Relaxed structures from a DFT study of N on O's site in amorphous Ga2O3

They can include metastable forms and reference structures, such as a clean host or a free molecule. Learned potentials proposed many of the starting structures, and made any amorphous part.

A periodic cell (Ga72NO107, charge -1), relaxed in HSE06:
180
Lattice="12.7443 0 0 0 12.7443 0 0 0 12.7443" pbc="T T T"
O 3.478 11.232 0.26
Ga 7.906 12.086 0.261
O 4.18 3.867 0.391
O 0.97 12.462 0.586
O 10.851 3.973 0.696
O 9.664 7.706 0.717
O 8.902 10.535 0.661
Ga 1.72 10.753 0.702
O 6.251 11.297 0.741
O 1.574 5.229 0.786
Ga 7.945 7.058 0.779
Ga 11.838 12.406 0.783
O 7.704 5.285 0.926
O 5.173 6.345 0.88
Ga 8.659 3.682 1.079
Ga 5.872 4.507 1.072
O 12.684 7.469 1.115
Ga 5.963 9.502 1.104
Ga 2.16 1.153 1.264
O 1.05 2.64 1.336
O 6.858 2.935 1.427
O 8.351 0.561 1.569
O 11.209 1.159 1.649
Ga 12.004 2.873 1.596
Ga 2.691 3.949 1.612
O 11.547 10.809 1.676
Ga 4.585 11.788 1.674
Ga 11.014 7.355 1.85
O 7.021 8.266 1.875
Ga 1.444 6.686 2.014
O 3.048 7.67 2.026
O 3.277 2.394 2.338
Ga 9.742 10.445 2.326
O 1.521 9.985 2.373
O 4.692 10.089 2.442
O 5.384 0.426 2.509
Ga 6.935 1.437 2.458
O 2.812 12.673 2.649
O 9.305 3.161 2.694
Ga 4.499 6.5 2.667
O 5.566 4.945 2.949
Ga 9.626 1.189 2.99
O 2.924 5.313 2.958
O 10.768 8.884 3.014
Ga 3.124 9.245 2.972
O 10.459 6.227 3.115
Ga 12.546 10.134 3.149
O 12.058 3.786 3.244
Ga 4.169 1.398 3.514
Ga 10.336 4.473 3.499
O 8.126 10.097 3.509
O 9.999 11.948 3.575
Ga 6.979 8.601 3.822
O 0.112 11.836 3.786
O 0.847 6.653 3.856
O 5.281 7.732 3.905
O 7.936 1.14 3.986
O 5.682 2.235 4.286
O 8.279 7.342 4.301
Ga 1.731 12.68 4.255
O 10.791 1.684 4.379
Ga 5.632 4.048 4.523
Ga 9.982 8.074 4.552
Ga 11.627 0.118 4.684
Ga 12.713 2.831 4.674
Ga 2.128 5.46 4.7
O 3.007 9.095 4.736
O 1.679 3.663 4.949
O 12.687 9.368 4.89
Ga 8.933 11.129 4.885
O 3.117 1.272 5.025
O 0.507 1.138 5.059
O 9.409 4.582 5.127
Ga 6.814 0.963 5.434
Ga 0.068 7.408 5.388
Ga 8.146 5.911 5.511
O 9.962 9.72 5.478
O 2.542 11.59 5.468
O 3.258 6.658 5.64
Ga 4.456 8.18 5.625
O 6.636 4.973 5.735
O 6.378 9.347 5.746
O 4.238 4.194 5.76
O 11.014 7.105 5.77
O 5.378 12.417 5.819
O 7.87 12.072 6.004
Ga 2.986 2.871 6.122
Ga 1.95 9.91 6.119
O 11.917 3.609 6.16
O 10.988 12.03 6.245
O 0.978 5.795 6.418
Ga 11.617 10.197 6.354
Ga 3.67 0.048 6.465
Ga 10.129 3.643 6.552
Ga 6.439 11.04 6.559
O 1.013 8.235 6.82
O 6.951 2.021 6.928
O 8.451 7.102 6.906
O 5.563 7.191 6.85
Ga 5.102 5.372 7.048
O 3.459 9.267 7.146
O 9.759 2.012 7.231
O 0.528 10.767 7.208
O 4.005 1.738 7.317
Ga 0.435 4.284 7.295
Ga 2.376 6.855 7.286
Ga 7.052 8.273 7.323
O 1.973 3.322 7.65
Ga 10.205 6.998 7.628
Ga 10.73 0.447 7.676
O 11.133 9.009 7.74
O 9.723 4.942 7.821
O 8.133 9.922 7.908
O 2.846 12.017 8.027
O 3.569 5.64 8.146
Ga 5.464 2.318 8.246
O 5.662 10.837 8.227
O 12.424 0.784 8.342
Ga 8.156 1.495 8.252
O 5.795 4.17 8.386
O 11.883 6.555 8.413
Ga 0.949 12.102 8.426
Ga 0.033 8.219 8.493
Ga 3.856 10.481 8.466
O 9.261 0.113 8.777
O 12.438 3.912 8.939
O 1.94 7.329 9.043
Ga 9.767 9.695 8.952
O 6.404 0.945 9.11
O 6.622 8.298 9.204
O 9.562 7.741 9.31
Ga 2.598 3.123 9.386
Ga 8.929 4.434 9.393
Ga 7.04 10.115 9.507
O 10.91 11.156 9.452
O 8.154 2.792 9.607
Ga 12.521 2.185 9.813
Ga 11.793 5.436 9.852
O 7.632 5.615 9.908
Ga 3.118 6.124 9.923
O 1.572 1.699 9.954
O 4.254 2.636 9.981
Ga 5.991 4.781 10.135
Ga 7.941 7.398 10.125
N 0.26 9.022 10.123
O 3.545 9.665 10.09
O 1.036 11.82 10.287
Ga 5.664 0.039 10.47
O 10.885 1.714 10.545
O 2.215 4.589 10.5
O 8.692 10.011 10.511
O 3.916 12.228 10.521
Ga 10.036 12.691 10.544
O 10.277 4.735 10.593
Ga 2.041 8.734 10.579
O 4.876 6.135 10.656
Ga 12.152 10.63 10.756
O 6.139 11.03 10.843
Ga 2.324 0.311 10.956
Ga 7.512 2.138 11.335
O 12.643 6.265 11.287
O 8.376 0.223 11.434
O 12.607 3.362 11.477
O 6.24 3.656 11.543
O 2.754 7.241 11.497
Ga 4.42 10.539 11.487
Ga 10.691 3.259 11.716
O 11.129 9.242 11.85
O 11.297 12.02 11.823
O 5.942 1.18 11.902
Ga 4.571 2.533 11.878
Ga 0.931 4.809 11.868
O 7.794 7.924 11.877
Ga 12.578 8.104 11.966
Ga 9.319 9.19 12.132
O 8.916 2.859 12.233
Ga 4.458 7.179 12.178
O 1.294 9.425 12.322
O 3.04 1.346 12.36
O 4.992 8.943 12.394
